Relaxed structures from a DFT study of interstitial C near the interface of SiO2 on the polar faces of 4H-SiC

They can include metastable forms and reference structures, such as a clean host or a free molecule. Learned potentials proposed many of the starting structures, and made any amorphous part.

A periodic cell (C92H8O63Si120, charge +1, net moment 1 μB), relaxed in r2SCAN:
283
Lattice="11.0972 0 0 -0.4268 11.089 0 -0.8096 0.6209 25.9901" pbc="T T T"
C 4.055 4.637 0.504
C 3.168 7.627 0.627
C 7.953 1.041 0.731
C 4.919 1.638 0.653
C 0.966 5.3 0.722
C 6.154 6.863 0.697
C 8.269 9.028 0.7
C 10.846 0.11 0.761
C 1.879 2.383 0.756
C 10.007 3.05 0.778
C 7.026 3.889 0.772
C 9.177 6.064 0.81
C 0.179 8.288 0.798
C 5.299 9.818 0.775
C 2.311 10.559 0.754
Si 3.616 2.902 1.238
Si 2.749 5.855 1.168
Si 6.588 2.176 1.345
Si 5.733 5.131 1.292
Si 4.875 8.087 1.331
Si 1.89 8.819 1.341
Si 7.027 10.322 1.268
Si 1.454 0.662 1.376
Si 0.598 3.578 1.38
Si 8.73 4.315 1.388
Si -0.231 6.586 1.431
Si 7.848 7.322 1.351
Si 9.978 9.499 1.375
Si 4.026 11.043 1.359
Si 9.626 1.364 1.491
C 2.747 5.843 3.122
C 6.591 2.151 3.231
C 3.615 2.899 3.162
C 5.725 5.111 3.191
C 7.873 7.319 3.231
C 4.876 8.072 3.213
C 1.902 8.805 3.228
C 7.031 10.312 3.188
C 4.031 11.035 3.237
C 1.465 0.668 3.256
C 9.598 1.388 3.325
C 0.615 3.609 3.258
C 8.732 4.355 3.259
C -0.225 6.571 3.283
C 9.997 9.52 3.255
Si 5.306 3.388 3.84
Si 2.336 4.127 3.819
Si 4.446 6.342 3.82
Si 1.494 7.073 3.848
Si 6.589 8.572 3.834
Si 6.167 0.429 3.858
Si 3.181 1.179 3.854
Si 0.207 1.896 3.917
Si 8.295 2.632 3.887
Si 10.441 4.844 3.889
Si 7.435 5.594 3.852
Si 9.579 7.805 3.886
Si 3.603 9.307 3.862
Si 0.616 10.027 3.877
Si 8.723 10.751 3.895
C 5.313 3.381 5.74
C 2.342 4.126 5.731
C 7.442 5.596 5.744
C 4.453 6.343 5.724
C 1.493 7.073 5.743
C 6.59 8.566 5.734
C 6.17 0.417 5.751
C 3.184 1.173 5.756
C 0.2 1.897 5.791
C 8.297 2.631 5.768
C 10.442 4.85 5.767
C 9.585 7.808 5.768
C 3.607 9.304 5.756
C 0.621 10.03 5.771
C 8.724 10.755 5.776
Si 1.482 0.669 6.402
Si 9.579 1.395 6.386
Si 6.587 2.137 6.377
Si 3.613 2.893 6.384
Si 0.639 3.629 6.38
Si 8.728 4.361 6.373
Si 5.731 5.11 6.359
Si 2.763 5.844 6.379
Si -0.216 6.578 6.371
Si 7.866 7.327 6.363
Si 4.885 8.066 6.369
Si 1.907 8.798 6.387
Si 10.011 9.532 6.398
Si 7.017 10.278 6.395
Si 4.038 11.026 6.388
C 5.729 5.114 8.243
C -0.211 6.585 8.247
C 7.865 7.335 8.239
C 1.48 0.673 8.291
C 9.579 1.393 8.259
C 6.584 2.129 8.26
C 3.616 2.889 8.283
C 0.645 3.631 8.259
C 8.732 4.359 8.25
C 2.761 5.845 8.277
C 4.888 8.066 8.264
C 1.908 8.799 8.278
C 10.013 9.538 8.283
C 7.017 10.282 8.287
C 4.037 11.023 8.285
Si 6.995 3.86 8.842
Si 9.165 6.115 8.831
Si 7.877 0.92 8.92
Si 4.886 1.655 8.939
Si 1.913 2.404 8.924
Si 10.041 3.108 8.855
Si 4.037 4.612 8.917
Si 1.056 5.349 8.912
Si 6.168 6.833 8.89
Si 3.19 7.568 8.915
Si 0.2 8.304 8.905
Si 8.301 9.048 8.908
Si 5.313 9.785 8.921
Si 2.335 10.525 8.915
Si -0.662 11.268 8.912
C 10.053 3.096 10.718
C 6.988 3.851 10.695
C 9.166 6.121 10.681
C 7.881 0.925 10.832
C 1.913 2.414 10.829
C 4.043 4.617 10.823
C 1.055 5.348 10.821
C 6.171 6.832 10.787
C 3.194 7.571 10.821
C 0.196 8.3 10.797
C 8.302 9.049 10.805
C 5.316 9.785 10.825
C 2.332 10.527 10.802
C -0.665 11.277 10.805
C 4.885 1.655 10.867
Si 8.734 4.358 11.114
Si 1.477 0.679 11.408
Si 5.775 5.098 11.398
Si -0.255 6.565 11.405
Si 7.886 7.302 11.395
Si 1.899 8.804 11.422
Si 10.017 9.547 11.412
Si 7.025 10.283 11.449
Si 9.589 1.427 11.464
Si 6.609 2.167 11.461
Si 3.608 2.911 11.496
Si 0.607 3.627 11.457
Si 2.766 5.849 11.458
Si 4.904 8.061 11.461
Si 4.03 11.001 11.474
C 8.743 4.338 12.839
C 1.488 0.682 13.264
C 5.821 5.086 13.282
C -0.281 6.537 13.309
C 7.906 7.273 13.29
C 1.883 8.802 13.298
C 10.025 9.562 13.29
C 7.027 10.279 13.34
C 6.625 2.178 13.4
C 0.57 3.631 13.406
C 2.785 5.863 13.366
C 4.92 8.053 13.4
C 4.032 10.982 13.393
C 9.589 1.449 13.452
C 3.594 2.934 13.454
Si 7.642 5.442 13.813
Si 3.184 1.161 13.931
Si 8.361 2.881 13.901
Si 10.201 4.796 13.864
Si 4.554 6.3 13.932
Si 1.424 7.078 13.903
Si 9.6 7.816 13.864
Si 0.63 10.054 13.898
Si 6.175 0.427 13.976
Si 0.236 1.882 13.984
Si 5.356 3.42 13.978
Si 2.249 4.198 14.043
Si 6.657 8.523 13.958
Si 3.565 9.219 14.02
Si 8.732 10.772 13.961
C 8.727 4.412 15.166
H 1.263 7.159 15.35
O 9.525 7.934 15.499
O 6.055 0.416 15.596
O 3.011 1.067 15.563
O 0.463 1.685 15.646
O 5.526 3.639 15.613
O 4.773 6.166 15.568
O 6.954 8.544 15.595
O 3.344 8.932 15.642
O 0.711 10.244 15.55
O 8.72 10.491 15.599
O 1.983 4.475 15.662
Si 8.446 8.971 16.141
Si 1.591 0.595 16.186
H 8.71 4.459 16.253
Si 5.177 4.922 16.542
H 10.389 1.937 16.96
Si 2.385 5.114 17.102
O 2.428 6.736 17.106
Si 3.109 8.206 17.079
Si 6.224 0.731 17.157
O 7.489 1.721 17.319
O 3.865 4.548 17.414
O 6.233 5.318 17.698
O 8.637 8.856 17.716
O 1.832 0.499 17.783
O 4.904 1.474 17.756
O 4.556 8.136 17.773
O 10.097 1.908 17.882
O 6.047 10.388 17.896
O 2.155 9.111 18.054
O 1.488 4.572 18.336
Si 8.609 2.201 18.377
O 8.518 3.801 18.613
O 10.123 10.623 18.608
Si 5.534 9.051 18.657
O 8.902 6.462 18.77
Si 1.643 10.396 18.858
Si 8.296 7.94 18.987
O 6.7 8.048 19.145
Si 4.554 2.23 19.153
O 2.986 2.598 19.302
Si 5.823 5.068 19.291
O 5.48 3.496 19.446
C -0.206 10.244 19.444
Si 8.606 5.084 19.579
O 8.281 1.384 19.749
Si 1.869 3.702 19.663
H 4.733 5.929 19.737
O 4.757 9.537 19.974
O 0.511 3.004 20.217
O 7.135 5.308 20.222
O 2.471 10.69 20.217
O 4.961 1.157 20.289
O 8.955 8.55 20.338
O 9.741 4.855 20.697
Si 4.051 10.774 20.701
O 2.426 4.652 20.884
Si 9.893 9.658 21.01
Si 8.613 1.201 21.312
Si -0.531 3.607 21.32
O 9.091 10.943 21.518
O 9.519 2.466 21.751
O 1.045 6.698 21.757
O -0.238 9.008 22.104
O 7.258 1.04 22.188
Si 1.652 5.246 22.183
O 4.513 10.667 22.241
O 0.404 4.226 22.511
Si 0.199 7.607 22.79
Si 5.597 11.547 23.087
O 9.954 6.79 23.207
O 2.528 5.524 23.512
O 5.184 1.559 23.87
O 8.827 4.451 24.091
O 1.146 7.911 24.062
O 4.092 3.704 24.222
O 9.752 2.022 24.316
O 5.077 5.992 24.311
O 3.937 8.189 24.267
O 6.674 8.251 24.276
O 2.378 10.119 24.327
O 8.719 10.355 24.343
O 6.187 10.667 24.286
O -0.008 11.23 24.324
O 2.593 1.594 24.372
Si 9.576 5.866 24.476
Si 3.675 5.182 24.611
Si 4.042 2.216 24.769
Si 5.319 7.514 24.82
Si 2.446 8.567 24.773
Si 7.316 9.669 24.839
Si 1.489 11.319 24.904
Si 9.63 11.62 24.89
Si 8.789 3.116 25.044
O 7.434 2.141 25.323
O -0.102 5.668 25.283
O 8.534 6.755 25.352
H 0.99 3.016 25.651
H 6.25 4.497 25.668
H -0.651 8.863 25.693
H 4.458 10.45 25.673

A periodic cell (C92H8O63Si120, charge +1, net moment 1 μB), relaxed in r2SCAN:
283
Lattice="11.0972 0 0 -0.4268 11.089 0 -0.8096 0.6209 25.9901" pbc="T T T"
C 4.036 4.629 0.511
C 3.141 7.615 0.623
C 7.928 1.024 0.747
C 4.891 1.634 0.666
C 0.944 5.285 0.731
C 6.133 6.855 0.699
C 8.252 9.013 0.718
C 10.826 0.095 0.768
C 1.859 2.372 0.764
C 9.985 3.033 0.782
C 7.006 3.877 0.778
C 9.153 6.048 0.821
C 0.157 8.275 0.804
C 5.277 9.808 0.781
C 2.289 10.545 0.759
Si 2.727 5.843 1.174
Si 3.594 2.896 1.252
Si 5.716 5.121 1.298
Si 4.852 8.077 1.332
Si 1.868 8.806 1.347
Si 7.006 10.309 1.281
Si 1.436 0.651 1.384
Si 6.567 2.166 1.355
Si 0.578 3.564 1.388
Si 8.709 4.301 1.398
Si -0.252 6.571 1.435
Si 7.829 7.306 1.361
Si 9.961 9.484 1.389
Si 4.006 11.033 1.367
Si 9.605 1.349 1.502
C 2.732 5.837 3.124
C 6.575 2.144 3.238
C 3.599 2.895 3.17
C 5.712 5.105 3.195
C 7.858 7.309 3.238
C 4.86 8.065 3.214
C 1.887 8.797 3.231
C 7.015 10.303 3.195
C 4.016 11.028 3.242
C 1.451 0.66 3.26
C 9.584 1.378 3.332
C 0.599 3.601 3.263
C 8.717 4.345 3.266
C -0.241 6.563 3.287
C 9.983 9.512 3.264
Si 5.293 3.381 3.845
Si 2.321 4.121 3.824
Si 4.432 6.335 3.823
Si 6.575 8.563 3.839
Si 6.154 0.422 3.863
Si 3.168 1.172 3.858
Si 0.194 1.888 3.922
Si 8.281 2.624 3.893
Si 10.428 4.836 3.893
Si 7.422 5.586 3.858
Si 1.479 7.065 3.85
Si 9.566 7.796 3.891
Si 3.59 9.299 3.865
Si 0.604 10.019 3.882
Si 8.71 10.742 3.902
C 5.305 3.378 5.743
C 2.333 4.124 5.733
C 7.435 5.592 5.747
C 4.446 6.34 5.726
C 1.484 7.07 5.745
C 6.582 8.561 5.736
C 6.162 0.413 5.754
C 3.176 1.17 5.758
C 0.192 1.894 5.794
C 8.289 2.628 5.771
C 10.434 4.847 5.77
C 9.577 7.804 5.771
C 3.599 9.3 5.758
C 0.614 10.026 5.774
C 8.717 10.751 5.78
Si 1.474 0.666 6.402
Si 9.572 1.393 6.387
Si 6.579 2.135 6.377
Si 3.605 2.892 6.383
Si 0.632 3.627 6.38
Si 8.721 4.359 6.374
Si 5.723 5.109 6.359
Si 2.755 5.843 6.379
Si -0.223 6.576 6.372
Si 7.858 7.325 6.364
Si 4.878 8.064 6.37
Si 1.9 8.795 6.388
Si 10.004 9.529 6.4
Si 7.009 10.275 6.395
Si 4.03 11.023 6.387
C 5.729 5.115 8.242
C -0.212 6.586 8.249
C 7.865 7.336 8.241
C 1.479 0.673 8.29
C 9.578 1.394 8.26
C 6.584 2.13 8.259
C 3.615 2.89 8.28
C 0.644 3.633 8.258
C 8.733 4.361 8.252
C 2.76 5.846 8.277
C 4.889 8.066 8.265
C 1.907 8.799 8.279
C 10.013 9.538 8.284
C 7.018 10.281 8.287
C 4.037 11.022 8.283
Si 6.996 3.862 8.837
Si 9.165 6.118 8.831
Si 7.877 0.92 8.915
Si 4.886 1.656 8.929
Si 1.911 2.406 8.916
Si 10.041 3.11 8.852
Si 4.037 4.616 8.91
Si 1.055 5.352 8.909
Si 6.169 6.835 8.888
Si 3.192 7.57 8.914
Si 0.2 8.305 8.903
Si 8.301 9.049 8.907
Si 5.315 9.786 8.917
Si 2.334 10.526 8.909
Si -0.663 11.269 8.908
C 10.059 3.101 10.716
C 6.996 3.857 10.69
C 9.172 6.127 10.682
C 7.888 0.927 10.828
C 1.917 2.42 10.82
C 4.05 4.624 10.815
C 1.062 5.354 10.82
C 6.181 6.837 10.788
C 3.205 7.577 10.823
C 0.203 8.304 10.798
C 8.309 9.052 10.807
C 5.327 9.788 10.822
C 2.337 10.532 10.798
C -0.66 11.28 10.803
C 4.891 1.659 10.856
Si 8.742 4.362 11.108
Si 1.482 0.686 11.396
Si 6.617 2.171 11.443
Si 0.615 3.634 11.449
Si 5.784 5.102 11.389
Si -0.247 6.57 11.403
Si 7.896 7.307 11.398
Si 1.908 8.809 11.415
Si 10.026 9.551 11.409
Si 7.036 10.284 11.446
Si 9.596 1.431 11.454
Si 3.615 2.917 11.473
Si 2.776 5.854 11.452
Si 4.919 8.066 11.459
Si 4.038 11.003 11.456
C 8.754 4.349 12.834
C 1.496 0.698 13.255
C 5.833 5.092 13.275
C -0.268 6.545 13.312
C 7.923 7.281 13.304
C 1.897 8.809 13.295
C 10.039 9.571 13.291
C 7.046 10.286 13.345
C 9.598 1.46 13.444
C 6.637 2.185 13.376
C 3.606 2.944 13.42
C 0.584 3.646 13.405
C 2.801 5.872 13.365
C 4.946 8.062 13.404
C 4.046 10.986 13.374
Si 7.653 5.448 13.809
Si 6.189 0.438 13.945
Si 3.205 1.175 13.888
Si 8.37 2.889 13.887
Si 5.364 3.42 13.945
Si 10.211 4.804 13.859
Si 4.572 6.31 13.924
Si 1.439 7.084 13.898
Si 9.618 7.825 13.871
Si 0.646 10.067 13.883
Si 0.239 1.902 13.972
Si 2.272 4.202 14.031
Si 6.687 8.534 13.982
Si 3.585 9.223 14.003
Si 8.751 10.785 13.959
C 8.733 4.413 15.159
H 1.282 7.164 15.347
O 3.048 1.109 15.524
O 9.569 7.955 15.512
O 0.741 10.281 15.536
O 6.065 0.453 15.564
O 0.463 1.719 15.645
O 5.508 3.615 15.586
O 4.804 6.177 15.564
O 7.018 8.565 15.626
O 3.387 8.917 15.629
O 8.761 10.521 15.606
O 2.053 4.457 15.665
Si 1.621 0.649 16.118
H 8.714 4.45 16.245
Si 8.515 9.007 16.171
Si 5.222 4.914 16.505
Si 6.256 0.708 17.122
Si 2.442 5.101 17.104
O 2.426 6.727 17.118
Si 3.054 8.219 17.054
H 10.438 1.624 17.187
O 7.497 1.718 17.337
O 3.937 4.588 17.437
O 6.348 5.267 17.606
O 1.881 0.621 17.723
O 4.924 1.391 17.778
O 8.795 8.917 17.764
O 6.115 10.335 17.784
O 4.41 8.235 17.907
O 2.015 9.164 17.898
O 10.047 1.389 18.043
O 1.574 4.506 18.338
Si 8.639 2.082 18.417
O 8.805 3.7 18.504
Si 5.634 9.008 18.578
O 9.08 6.418 18.681
Si 1.878 10.522 18.72
O 6.731 7.837 18.751
Si 8.331 7.839 18.882
Si 4.692 2.205 19.171
Si 5.973 5.042 19.204
O 3.136 2.588 19.395
O 5.63 3.473 19.356
Si 8.797 5.007 19.462
Si 1.983 3.682 19.687
H 4.911 5.903 19.709
C 0.323 10.613 19.748
O 8.154 1.434 19.826
O -0.567 9.797 19.772
O 2.896 10.613 19.957
O 7.322 5.234 20.087
O 5.259 9.545 20.055
O 0.645 2.929 20.221
O 5.21 1.177 20.304
O 8.606 8.371 20.409
O 9.873 4.772 20.633
Si 4.384 10.752 20.652
O 2.466 4.696 20.886
Si 9.494 9.456 21.144
Si -0.424 3.526 21.299
Si 8.556 1.22 21.367
O 8.839 10.837 21.523
O 9.644 2.362 21.719
O 0.997 6.695 21.766
O -0.502 8.909 22.148
Si 1.663 5.261 22.185
O 4.622 10.664 22.237
O 7.258 1.187 22.321
O 0.465 4.179 22.503
Si 0.117 7.554 22.816
O 9.906 6.685 23.206
Si 5.609 11.586 23.158
O 2.519 5.57 23.518
O 5.117 1.54 23.909
O 1.082 7.943 24.046
O 8.789 4.4 24.093
O 4.029 3.699 24.214
O 9.713 1.983 24.315
O 5.064 5.979 24.317
O 3.899 8.163 24.264
O 6.638 8.258 24.274
O 2.363 10.113 24.324
O 6.193 10.69 24.341
O -0.032 11.199 24.325
O 2.541 1.593 24.387
O 8.708 10.317 24.351
Si 9.533 5.807 24.503
Si 3.653 5.184 24.623
Si 3.983 2.221 24.794
Si 5.291 7.506 24.826
Si 2.41 8.558 24.77
Si 7.3 9.655 24.869
Si 1.463 11.304 24.913
Si 9.61 11.591 24.904
Si 8.758 3.078 25.057
O 7.398 2.12 25.335
O -0.13 5.651 25.289
O 8.489 6.714 25.354
H 0.973 3.008 25.659
H 6.233 4.486 25.674
H -0.674 8.855 25.699
H 4.435 10.445 25.679

A periodic cell (C92H8O63Si120, charge +1, net moment 1 μB), relaxed in r2SCAN:
283
Lattice="11.0972 0 0 -0.4268 11.089 0 -0.8096 0.6209 25.9901" pbc="T T T"
C 4.058 4.629 0.5
C 4.925 1.629 0.641
C 3.169 7.62 0.625
C 7.955 1.032 0.73
C 0.967 5.291 0.72
C 6.156 6.857 0.695
C 8.274 9.02 0.699
C 10.847 0.103 0.755
C 1.882 2.375 0.752
C 10.008 3.041 0.776
C 7.029 3.882 0.771
C 9.179 6.056 0.81
C 0.18 8.281 0.797
C 5.3 9.809 0.777
C 2.313 10.552 0.75
Si 3.62 2.893 1.23
Si 2.751 5.847 1.165
Si 6.59 2.168 1.342
Si 5.735 5.124 1.289
Si 7.85 7.315 1.349
Si 4.875 8.079 1.329
Si 1.892 8.812 1.339
Si 7.028 10.314 1.266
Si 1.455 0.655 1.372
Si 0.6 3.57 1.378
Si 8.732 4.307 1.386
Si -0.229 6.579 1.43
Si 9.98 9.492 1.374
Si 4.029 11.036 1.355
Si 9.628 1.356 1.49
C 2.748 5.837 3.12
C 6.592 2.144 3.229
C 3.617 2.893 3.157
C 5.727 5.105 3.19
C 7.875 7.313 3.23
C 4.877 8.066 3.212
C 1.903 8.8 3.227
C 7.032 10.305 3.186
C 4.032 11.03 3.235
C 1.466 0.663 3.253
C 9.6 1.381 3.324
C 0.616 3.603 3.256
C 8.733 4.349 3.258
C -0.223 6.565 3.282
C 9.999 9.515 3.254
Si 5.307 3.382 3.837
Si 2.338 4.121 3.816
Si 4.446 6.336 3.819
Si 1.495 7.068 3.847
Si 6.59 8.566 3.833
Si 6.168 0.424 3.856
Si 3.182 1.174 3.851
Si 0.208 1.89 3.916
Si 8.296 2.627 3.886
Si 10.443 4.838 3.887
Si 7.436 5.588 3.851
Si 9.58 7.8 3.885
Si 3.604 9.302 3.861
Si 0.617 10.022 3.876
Si 8.724 10.746 3.894
C 6.17 0.413 5.749
C 5.313 3.376 5.739
C 2.343 4.122 5.729
C 7.443 5.592 5.743
C 4.454 6.339 5.724
C 1.494 7.07 5.743
C 6.591 8.561 5.732
C 3.184 1.169 5.755
C 0.201 1.894 5.791
C 8.297 2.627 5.767
C 10.443 4.846 5.766
C 9.586 7.804 5.767
C 3.608 9.3 5.755
C 0.622 10.026 5.771
C 8.725 10.751 5.775
Si 1.482 0.665 6.401
Si 9.58 1.392 6.386
Si 6.587 2.133 6.376
Si 3.613 2.889 6.383
Si 0.64 3.625 6.38
Si 8.729 4.357 6.372
Si 5.731 5.106 6.358
Si 2.763 5.84 6.379
Si -0.215 6.574 6.371
Si 7.867 7.323 6.362
Si 4.886 8.063 6.368
Si 1.908 8.794 6.387
Si 10.012 9.528 6.398
Si 7.017 10.274 6.394
Si 4.038 11.022 6.387
C 5.729 5.111 8.242
C -0.211 6.583 8.247
C 7.866 7.333 8.238
C 1.48 0.671 8.292
C 9.579 1.392 8.26
C 6.583 2.127 8.259
C 3.615 2.887 8.283
C 0.646 3.629 8.26
C 8.733 4.358 8.25
C 2.76 5.842 8.278
C 4.889 8.064 8.263
C 1.908 8.798 8.278
C 10.013 9.536 8.283
C 7.018 10.28 8.286
C 4.037 11.022 8.284
Si 6.996 3.857 8.841
Si 9.166 6.114 8.833
Si 7.877 0.918 8.919
Si 4.886 1.653 8.939
Si 1.912 2.402 8.927
Si 10.042 3.106 8.857
Si 4.037 4.609 8.918
Si 1.055 5.348 8.914
Si 6.17 6.83 8.888
Si 3.191 7.566 8.915
Si 0.199 8.301 8.905
Si 8.3 9.046 8.909
Si 5.313 9.785 8.92
Si 2.334 10.524 8.915
Si -0.661 11.266 8.914
C 10.054 3.097 10.72
C 6.989 3.85 10.693
C 9.166 6.122 10.683
C 7.88 0.925 10.831
C 1.91 2.413 10.834
C 4.041 4.614 10.826
C 1.053 5.348 10.825
C 6.174 6.83 10.783
C 3.196 7.572 10.819
C 0.194 8.299 10.796
C 8.3 9.048 10.806
C 5.315 9.788 10.823
C 2.33 10.529 10.803
C -0.666 11.276 10.808
C 4.883 1.657 10.867
Si 8.734 4.359 11.115
Si 1.474 0.68 11.417
Si 5.775 5.096 11.396
Si -0.257 6.567 11.412
Si 7.886 7.302 11.401
Si 1.897 8.804 11.418
Si 10.015 9.546 11.415
Si 9.587 1.428 11.464
Si 6.608 2.168 11.46
Si 3.603 2.908 11.505
Si 0.606 3.628 11.465
Si 2.767 5.85 11.458
Si 4.91 8.061 11.454
Si 7.023 10.283 11.45
Si 4.026 11.006 11.474
C 8.744 4.342 12.839
C 1.48 0.683 13.277
C 5.821 5.083 13.278
C -0.282 6.542 13.32
C 7.908 7.274 13.301
C 1.883 8.804 13.289
C 10.021 9.562 13.291
C 7.026 10.283 13.341
C 9.585 1.454 13.446
C 6.622 2.181 13.396
C 0.569 3.634 13.42
C 2.787 5.866 13.363
C 4.933 8.053 13.382
C 4.027 10.989 13.393
C 3.586 2.928 13.469
Si 7.639 5.442 13.814
Si 8.357 2.884 13.899
Si 10.198 4.799 13.87
Si 4.558 6.305 13.921
Si 1.428 7.083 13.905
Si 9.598 7.821 13.884
Si 0.627 10.05 13.899
Si 6.173 0.431 13.973
Si 3.171 1.155 13.964
Si 0.224 1.884 13.997
Si 5.35 3.419 13.976
Si 6.664 8.529 13.971
Si 3.577 9.219 13.985
Si 8.731 10.779 13.958
Si 2.25 4.207 14.054
C 8.72 4.411 15.166
H 1.276 7.171 15.352
O 9.526 7.956 15.52
O 6.049 0.43 15.591
O 2.967 1.044 15.601
O 5.505 3.636 15.61
O 4.786 6.176 15.555
O 6.973 8.567 15.61
O 3.397 8.913 15.588
O 0.689 10.224 15.553
O 8.726 10.519 15.596
O 0.422 1.677 15.663
O 1.998 4.508 15.671
Si 1.533 0.575 16.207
Si 8.461 9.009 16.169
H 8.699 4.454 16.252
Si 5.189 4.933 16.53
Si 3.193 8.225 17.037
H 10.38 1.722 17.133
Si 2.399 5.164 17.109
O 2.433 6.79 17.118
Si 6.206 0.735 17.154
O 7.422 1.783 17.336
O 3.881 4.605 17.425
O 6.283 5.295 17.66
O 4.643 8.089 17.706
O 1.625 0.48 17.83
O 4.858 1.425 17.759
O 8.68 8.961 17.755
O 6.072 10.393 17.878
O 9.984 1.489 17.985
O 2.4 9.287 17.961
O 1.504 4.601 18.335
Si 8.582 2.152 18.399
O 8.731 3.771 18.526
Si 5.557 9.041 18.619
O 8.922 6.49 18.729
Si 1.677 10.395 18.846
Si 8.317 7.969 18.985
O 0.016 8.386 18.977
Si 4.562 2.219 19.147
O 6.714 8.026 19.089
O 3.001 2.613 19.292
Si 5.884 5.041 19.253
O 5.507 3.477 19.386
Si 8.697 5.073 19.497
C 0.113 9.473 19.487
Si 1.89 3.722 19.656
H 4.826 5.919 19.738
O 8.129 1.465 19.798
O 4.747 9.535 19.919
O 0.536 3.01 20.199
O 7.223 5.213 20.152
O 2.485 10.748 20.208
O 4.99 1.17 20.299
O 8.812 8.586 20.402
O 9.811 4.888 20.644
Si 4.076 10.777 20.678
O 2.439 4.677 20.876
Si 9.896 9.63 20.95
Si 8.639 1.221 21.301
Si -0.505 3.625 21.294
O 9.235 11.031 21.34
O 9.521 2.508 21.729
O 1.048 6.723 21.762
O -0.308 9.011 22.136
O 7.342 0.97 22.242
Si 1.66 5.268 22.176
O 4.562 10.641 22.211
O 0.42 4.238 22.497
Si 0.179 7.613 22.795
Si 5.621 11.525 23.087
O 9.95 6.767 23.204
O 2.536 5.535 23.508
O 5.19 1.555 23.832
O 8.821 4.442 24.093
O 1.128 7.918 24.068
O 4.09 3.696 24.213
O 9.754 2.015 24.308
O 5.085 5.982 24.311
O 3.932 8.173 24.265
O 6.675 8.242 24.273
O 2.385 10.111 24.324
O 8.707 10.36 24.323
O 6.162 10.652 24.317
O -0.007 11.221 24.324
O 2.601 1.582 24.364
Si 9.574 5.853 24.477
Si 3.679 5.176 24.605
Si 4.053 2.204 24.75
Si 5.32 7.506 24.817
Si 2.443 8.558 24.77
Si 7.314 9.661 24.839
Si 1.492 11.31 24.899
Si 9.628 11.613 24.883
Si 8.789 3.106 25.041
O 7.434 2.129 25.322
O -0.102 5.658 25.283
O 8.536 6.748 25.353
H 0.991 3.009 25.647
H 6.253 4.491 25.666
H -0.649 8.857 25.692
H 4.458 10.44 25.675
